Relaxed surfaces of LaY3SbTe3PtRh3 (Amm2)

Miller indices refer to the conventional cell with roughly a = 4.6 Å, b = 9.3 Å, c = 13.1 Å. A slab's termination, or an adsorbate's site, needn't be the most stable one. Unless it was free, the lattice is the bulk crystal's, which may come from another functional.

A (001) slab (4 La, 4 Pt, 12 Rh, 4 Sb, 12 Te and 12 Y atoms), relaxed in r2SCAN+rVV10 with the first 20 atoms held:
48
Lattice="9.2538 0 0 0 9.3191 0 0 0 28.7859" pbc="T T F"
Sb 0 0 12.66
Sb 4.627 0 12.66
Y 2.313 2.348 12.732
Y 6.94 2.348 12.732
Y 2.313 6.972 12.732
Y 6.94 6.972 12.732
Te 0 4.66 12.789
Te 4.627 4.66 12.789
Pt 2.313 0 14.213
Pt 6.94 0 14.213
Rh 2.313 4.66 14.393
Rh 6.94 4.66 14.393
La 0 0 16.038
La 4.627 0 16.038
Y 0 4.66 16.037
Y 4.627 4.66 16.037
Te 2.313 2.424 16.056
Te 6.94 2.424 16.056
Te 2.313 6.895 16.056
Te 6.94 6.895 16.056
Rh 6.94 0 8.39
La 0.009 4.66 9.433
La 4.618 4.66 9.433
Te 2.313 2.252 9.477
Te 6.94 2.355 9.479
Te 6.94 6.964 9.479
Te 2.313 7.067 9.477
Y 0.011 0 9.55
Y 4.616 0 9.55
Rh 4.639 2.379 11.147
Rh 9.242 2.379 11.147
Rh 4.639 6.94 11.147
Rh 9.242 6.94 11.147
Rh 4.674 2.4 17.636
Rh 9.207 2.4 17.636
Rh 4.674 6.919 17.636
Rh 9.207 6.919 17.636
Y 2.313 2.27 19.241
Y 2.313 7.049 19.241
Y 6.94 2.257 19.289
Sb 0.002 4.66 19.325
Sb 4.625 4.66 19.325
Y 6.94 7.062 19.289
Te 4.71 0 19.378
Te 9.171 0 19.378
Rh 2.313 0 20.454
Pt 2.313 4.66 20.537
Pt 6.94 4.66 20.529

A (010) slab (3 La, 3 Pt, 9 Rh, 3 Sb, 9 Te and 9 Y atoms), relaxed in r2SCAN+rVV10:
36
Lattice="4.6269 0 0 0 13.1459 0 0 0 29.6543" pbc="T T F"
Te 2.313 6.619 7.928
Y 2.313 9.728 8.003
Rh 0 8.231 8.178
La 0 0.13 10.014
Te 0 3.356 10.218
Y 0 6.535 10.189
Sb 0 9.845 10.24
Pt 2.313 11.435 10.209
Rh 2.313 4.95 10.298
Te 2.313 6.589 12.416
Rh 0 1.519 12.483
Y 2.313 3.233 12.455
Rh 0 8.23 12.525
Y 2.313 9.846 12.536
Te 2.313 13.144 12.553
Sb 0 3.135 14.827
Pt 2.313 4.707 14.827
La 0 6.53 14.827
Te 0 9.881 14.827
Rh 2.313 11.471 14.827
Y 0 13.101 14.827
Rh 0 8.23 17.13
Y 2.313 9.846 17.118
Te 2.313 13.144 17.102
Rh 0 1.519 17.171
Y 2.313 3.233 17.199
Te 2.313 6.589 17.238
Te 0 3.356 19.436
Rh 2.313 4.95 19.356
Sb 0 9.845 19.415
Pt 2.313 11.435 19.445
Y 0 6.535 19.465
La 0 0.13 19.64
Rh 0 8.231 21.476
Te 2.313 6.619 21.726
Y 2.313 9.728 21.651

A (001) slab (2 La, 2 Pt, 6 Rh, 2 Sb, 6 Te and 6 Y atoms), relaxed in r2SCAN+rVV10 with the first 10 atoms held:
24
Lattice="4.6269 0 0 0 9.3191 0 0 0 28.6064" pbc="T T F"
Sb 0 0 12.66
Y 2.313 2.348 12.732
Y 2.313 6.972 12.732
Te 0 4.66 12.789
Pt 2.313 0 14.213
Rh 2.313 4.66 14.393
La 0 0 16.038
Y 0 4.66 16.037
Te 2.313 2.424 16.056
Te 2.313 6.895 16.056
Rh 2.313 0 8.339
La 0 4.66 9.4
Y 0 0 9.545
Te 2.313 2.343 9.491
Te 2.313 6.976 9.491
Rh 0 2.402 11.161
Rh 0 6.917 11.161
Rh 0 2.409 17.656
Rh 0 6.91 17.656
Y 2.313 2.27 19.263
Sb 0 4.66 19.337
Y 2.313 7.049 19.263
Te 0 0 19.379
Pt 2.313 4.66 20.52

A (100) slab (3 La, 3 Pt, 9 Rh, 3 Sb, 9 Te and 9 Y atoms), relaxed in r2SCAN+rVV10 with the first 12 atoms held:
36
Lattice="8.057 0 0 -2.6675 7.6026 0 0 0 27.2073" pbc="T T F"
La -0.001 0.001 12.447
Rh 2.71 0.98 12.447
Sb 5.301 1.954 12.447
Y 2.694 3.802 12.447
Rh 5.362 4.721 12.447
Te 0.044 5.681 12.447
Pt 6.568 1.055 14.76
Te 1.416 1.968 14.76
Y -1.34 3.827 14.76
Rh 1.352 4.753 14.76
Te 4.002 5.615 14.76
Y 1.334 7.6 14.76
Sb 5.321 1.939 7.669
La -2.637 7.581 7.676
Te 0.095 5.644 7.816
Y 2.72 3.784 7.91
Rh 2.628 0.997 8.088
Rh 5.319 4.793 8.088
Y 3.998 0.017 10.107
Pt 6.651 0.997 10.084
Te 1.339 1.961 10.143
Y 6.697 3.824 10.107
Te 3.983 5.689 10.143
Rh 1.419 4.706 10.186
Rh 2.759 0.931 17.049
Rh 5.424 4.691 17.049
Te -0.011 5.72 17.03
La 8.029 0.02 17.139
Sb 5.248 1.991 17.076
Y 2.66 3.826 17.109
Rh 1.256 4.821 19.124
Y 3.947 0.005 19.309
Pt 6.56 1.061 19.251
Y 6.691 3.877 19.309
Te 1.372 1.976 19.518
Te 3.979 5.654 19.518

A (124) slab (5 La, 5 Pt, 15 Rh, 5 Sb, 15 Te and 15 Y atoms), relaxed in r2SCAN+rVV10 with the first 12 atoms held:
60
Lattice="9.291 0 0 -0.0653 13.133 0 0 0 25.1184" pbc="T T F"
Pt 4.747 4.914 12.465
Sb 6.999 6.555 12.529
La 2.305 3.272 12.593
Y 6.973 3.259 12.589
Rh 9.245 4.939 12.576
Te 2.229 6.621 12.559
Y 2.272 9.838 12.593
Y 6.922 9.851 12.571
Rh -0.042 11.454 12.613
Rh 4.588 11.48 12.592
Te 6.875 13.121 12.62
Te 2.29 13.055 12.653
Sb 2.392 13.107 7.691
Te 6.897 0.117 7.886
Te 6.954 6.54 7.869
Te 2.299 6.591 7.887
La 6.871 9.879 7.853
Y 2.335 3.309 7.966
Y 6.941 3.315 8.023
Y 2.4 9.789 8.038
Pt 0.213 11.417 8.091
Rh -0.008 4.872 8.212
Rh 4.635 4.863 8.183
Rh 4.65 11.391 8.212
Pt 2.413 1.662 10.124
Sb 4.691 3.233 10.222
Y 9.253 6.541 10.231
Y 4.631 6.559 10.2
La 9.215 13.086 10.228
Rh 6.946 1.735 10.288
Te 9.227 3.28 10.252
Rh 2.293 8.272 10.306
Rh 6.948 8.28 10.258
Te -0.047 9.726 10.292
Te 4.624 9.792 10.334
Y 4.601 13.099 10.258
Pt 7.01 8.258 14.84
Te 4.585 9.807 14.847
Rh 2.307 1.651 14.927
Rh 6.966 1.667 14.884
Te 9.255 3.198 14.904
Y -0.03 6.519 14.937
Rh 2.254 8.294 14.852
Sb -0.017 9.788 14.877
Y -0.064 13.103 14.925
Te 4.652 3.098 14.96
La 4.604 6.47 14.99
Y 4.57 13.063 14.952
Rh 4.637 4.782 16.959
Rh 9.261 4.791 16.962
Pt 0.115 11.416 17.017
Rh 4.667 11.361 16.964
Y 6.978 3.25 17.142
Y 2.335 9.787 17.138
Te 6.975 0.079 17.246
Y 2.281 3.191 17.158
Te 2.229 6.516 17.355
Te 6.992 6.458 17.413
La 6.881 9.871 17.354
Sb 2.325 13.089 17.377

A (120) slab (4 La, 4 Pt, 12 Rh, 4 Sb, 12 Te and 12 Y atoms), relaxed in r2SCAN+rVV10 with the first 20 atoms held:
48
Lattice="9.291 0 0 -0.009 9.291 0 0 0 28.7728" pbc="T T F"
Sb 4.597 0.082 12.745
Y 2.336 2.34 12.745
Te 0.038 4.636 12.745
Te 4.622 4.602 12.678
Y 2.309 6.99 12.732
La 6.977 6.985 12.745
Te 0.076 0.051 12.811
Y 6.977 2.362 12.757
Rh 0.021 2.349 14.386
Rh 4.65 2.328 14.361
Rh 0.037 7.011 14.412
Pt 4.535 7.121 14.386
Y 0.032 0.033 16.028
Y 4.673 0.056 16.041
Te 2.318 2.296 15.962
Te 7.025 2.329 16.028
Y 0.005 4.683 16.015
La 4.673 4.679 16.028
Sb 2.283 7.066 16.028
Te 7.054 7.036 16.094
Rh 4.645 2.332 8.306
Rh 4.651 6.967 8.402
La 0.038 0.051 9.322
Sb 7.027 2.385 9.411
Te 7.074 6.897 9.364
Y 4.652 0.024 9.54
Te 2.308 2.367 9.499
Y 0.01 4.589 9.519
Y 4.677 4.632 9.532
Te 2.276 6.935 9.496
Pt 6.998 0.146 11.142
Rh 7.088 4.62 11.13
Rh 2.254 0.037 11.166
Rh 2.258 4.641 11.161
Rh 2.321 0.055 17.623
Rh 7.038 0.054 17.626
Rh 7.069 4.677 17.647
Pt 2.19 4.749 17.651
Y 6.894 2.376 19.208
Te 0.014 0.015 19.287
Y 2.36 7.021 19.266
Y 7.014 7.007 19.279
Te 4.731 9.271 19.275
La 2.464 2.352 19.378
Te 4.776 4.748 19.442
Sb 9.254 4.742 19.395
Pt 9.254 2.377 20.484
Rh 0.043 7.056 20.493

A (120) slab (8 La, 8 Pt, 24 Rh, 8 Sb, 24 Te and 24 Y atoms), relaxed in r2SCAN+rVV10:
96
Lattice="13.1331 0 0 0 13.1459 0 0 0 28.8242" pbc="T T F"
Pt 4.952 1.639 8.321
Rh 1.519 4.983 8.318
Rh 8.348 4.945 8.413
Rh 4.85 8.336 8.365
Sb 3.276 3.392 9.336
Te 6.481 6.573 9.316
La 9.883 6.619 9.303
Te 12.949 13.047 9.321
La 3.163 13.085 9.395
Te 9.932 3.132 9.526
Y 13.127 3.326 9.527
Te 13.101 6.679 9.549
Te 3.134 9.887 9.548
Y 6.54 9.911 9.514
Sb 9.858 9.952 9.452
Te 6.669 13.079 9.519
Y 6.627 3.306 9.647
Y 3.225 6.607 9.566
Y 13.012 9.836 9.608
Y 9.812 13.059 9.569
Pt 1.747 1.865 11.142
Rh 4.895 4.909 11.104
Pt 8.18 8.361 11.118
Rh 8.257 1.567 11.205
Rh 11.539 4.938 11.212
Rh 1.549 8.293 11.212
Rh 4.908 11.54 11.185
Rh 11.446 11.48 11.218
La 0.028 0.03 12.722
Te 3.205 6.582 12.738
La 6.558 6.564 12.699
Te 3.362 0.002 12.798
Te 6.599 3.234 12.807
Y 3.33 3.329 12.767
Y 9.868 3.31 12.762
Sb 0.018 3.392 12.782
Te 9.908 6.558 12.764
Y 13.118 6.583 12.785
Te 13.111 9.848 12.826
Y 3.262 9.903 12.769
Y 9.833 9.86 12.778
Sb 6.556 9.95 12.764
Y 6.571 13.135 12.787
Te 9.803 13.115 12.776
Rh 4.953 1.646 14.412
Pt 11.513 1.804 14.417
Rh 1.645 4.947 14.408
Rh 8.257 4.921 14.427
Rh 11.486 8.219 14.412
Pt 4.927 8.377 14.407
Rh 1.661 11.52 14.416
Rh 8.182 11.494 14.397
Y 3.321 0.01 16.039
Te 3.328 3.275 15.999
Y 6.606 3.287 16.046
Te 6.637 6.542 16.049
Y 9.869 6.562 16.037
Te 13.078 6.575 16.026
Te 9.84 9.807 16.017
Sb 3.288 9.965 16.042
Te 0.102 0.009 16.086
Y 0.045 3.33 16.055
Sb 9.883 3.377 16.06
La 3.278 6.602 16.102
Y 6.571 9.883 16.062
Y 13.11 9.902 16.058
Te 6.532 13.131 16.06
La 9.881 13.137 16.125
Rh 1.757 1.72 17.613
Rh 4.994 4.907 17.606
Rh 11.532 4.967 17.639
Rh 8.182 8.14 17.619
Rh 4.901 11.511 17.612
Pt 8.26 1.788 17.706
Pt 1.56 8.438 17.682
Rh 11.544 11.482 17.72
Y 3.427 3.263 19.217
Y 9.812 9.879 19.177
Y 0.081 0.034 19.258
Te 3.339 0.106 19.275
Te 0.173 3.314 19.276
Y 9.899 3.338 19.31
Y 6.628 6.486 19.255
Te 9.77 6.506 19.306
Te 6.507 9.705 19.298
Y 3.313 9.899 19.297
Sb 6.581 3.379 19.372
La 0.144 6.512 19.429
La 6.557 0.046 19.521
Te 9.959 0 19.508
Te 3.49 6.474 19.503
Sb 0.03 9.965 19.488
Rh 8.091 11.518 20.411
Rh 11.59 1.763 20.46
Pt 11.487 8.212 20.503
Rh 1.787 11.556 20.506

A (100) slab (12 La, 12 Pt, 36 Rh, 12 Sb, 36 Te and 36 Y atoms), relaxed in r2SCAN+rVV10:
144
Lattice="13.1459 0 0 0 18.6382 0 0 0 29.5207" pbc="T T F"
Sb 9.822 14.157 7.619
Sb 3.249 18.46 7.619
La 6.54 14.088 7.752
La 13.113 18.529 7.752
Te 9.714 0.034 7.869
Te 3.141 13.945 7.869
Y 13.094 14.104 7.955
Y 6.521 18.513 7.955
Rh 4.954 1.79 8.089
Rh 11.527 12.189 8.089
Rh 5.051 16.075 8.121
Rh 11.624 16.541 8.121
Te 0.005 2.401 10.042
Te 0.001 6.927 9.964
Te 6.574 7.052 9.964
Te 6.578 11.577 10.042
Y 3.321 2.249 10.115
Te 6.631 2.325 10.052
Y 9.92 2.262 10.112
Te 0.058 11.654 10.052
Y 3.347 11.716 10.112
Y 9.894 11.73 10.115
Pt 8.335 14.063 10.121
Pt 1.762 18.554 10.121
Y 3.331 6.917 10.196
Y 9.904 7.062 10.196
Y 3.325 16.258 10.174
Y 9.898 16.358 10.174
Rh 8.185 0.011 10.277
Pt 8.391 4.666 10.264
Pt 1.818 9.313 10.264
Rh 1.612 13.967 10.277
Te 0.042 16.25 10.27
Te 6.615 16.367 10.27
Rh 1.701 4.701 10.372
Rh 8.274 9.278 10.372
Rh 11.437 2.371 12.437
Te 3.296 4.615 12.443
Y 0.031 4.681 12.393
La 6.585 4.68 12.37
Sb 10.014 4.659 12.407
La 0.012 9.298 12.37
Sb 3.442 9.319 12.407
Y 6.604 9.297 12.393
Te 9.869 9.364 12.443
Rh 4.864 11.608 12.437
La 0.012 0.039 12.478
Y 6.557 0.039 12.478
Te 9.833 0.011 12.487
Rh 4.891 2.316 12.473
Rh 4.839 7.002 12.456
Rh 11.412 6.977 12.456
Rh 11.464 11.663 12.473
La 6.585 13.94 12.478
Y 13.129 13.94 12.478
Te 3.26 13.967 12.487
Sb 9.953 13.995 12.46
Rh 4.939 16.331 12.499
Rh 11.512 16.286 12.499
Sb 3.38 18.622 12.46
Rh 1.647 4.646 14.732
Pt 8.398 4.669 14.716
Te 13.135 6.896 14.738
Y 3.288 6.958 14.735
Y 9.861 7.021 14.735
Te 6.562 7.083 14.738
Pt 1.825 9.31 14.716
Rh 8.22 9.332 14.732
Rh 8.22 0.013 14.789
Te 6.556 2.239 14.759
Y 3.299 2.338 14.767
Y 9.872 2.322 14.754
Te 13.129 2.42 14.762
Te 6.556 11.558 14.762
Y 9.872 11.641 14.767
Y 3.299 11.657 14.754
Te 13.129 11.74 14.759
Rh 1.647 13.965 14.789
Pt 8.398 13.988 14.805
Te 13.135 16.215 14.783
Y 3.288 16.277 14.786
Y 9.861 16.34 14.786
Te 6.562 16.402 14.783
Pt 1.825 18.629 14.805
Rh 11.464 2.344 17.048
Te 3.26 4.648 17.034
La 6.585 4.621 17.043
Y 13.129 4.621 17.043
Rh 4.939 7.012 17.021
Rh 11.512 6.967 17.021
Te 9.833 9.331 17.034
La 0.012 9.358 17.043
Y 6.557 9.358 17.043
Rh 4.891 11.635 17.048
Sb 3.442 0 17.114
Te 9.869 0.045 17.078
Rh 4.864 2.289 17.084
Sb 9.953 4.676 17.061
Sb 3.38 9.303 17.061
Rh 11.437 11.69 17.084
Te 3.296 13.934 17.078
Y 0.031 14.001 17.128
Sb 10.014 13.978 17.114
Rh 4.839 16.321 17.064
Rh 11.412 16.296 17.064
Y 6.604 18.616 17.128
La 6.585 13.999 17.15
La 0.012 18.618 17.15
Rh 1.701 14.02 19.149
Rh 8.274 18.597 19.149
Rh 1.612 4.648 19.244
Rh 8.185 9.331 19.244
Te 0.042 6.931 19.25
Y 3.325 6.939 19.347
Te 6.615 7.048 19.25
Y 9.898 7.039 19.347
Pt 8.391 13.985 19.257
Y 3.331 16.236 19.325
Y 9.904 16.381 19.325
Pt 1.818 18.632 19.257
Y 3.347 2.397 19.408
Y 9.894 2.411 19.406
Pt 8.335 4.744 19.4
Pt 1.762 9.234 19.4
Y 3.321 11.568 19.406
Y 9.92 11.581 19.408
Te 0.058 2.335 19.469
Te 6.578 2.258 19.479
Te 6.631 11.644 19.469
Te 0.005 11.72 19.479
Te 0.001 16.246 19.556
Te 6.574 16.371 19.556
Rh 11.527 2.87 21.432
Rh 5.051 6.756 21.399
Rh 11.624 7.222 21.399
Rh 4.954 11.109 21.432
Y 13.094 4.785 21.566
Y 6.521 9.193 21.566
Te 3.141 4.626 21.651
Te 9.714 9.353 21.651
La 6.54 4.768 21.769
La 13.113 9.21 21.769
Sb 9.822 4.838 21.901
Sb 3.249 9.141 21.901
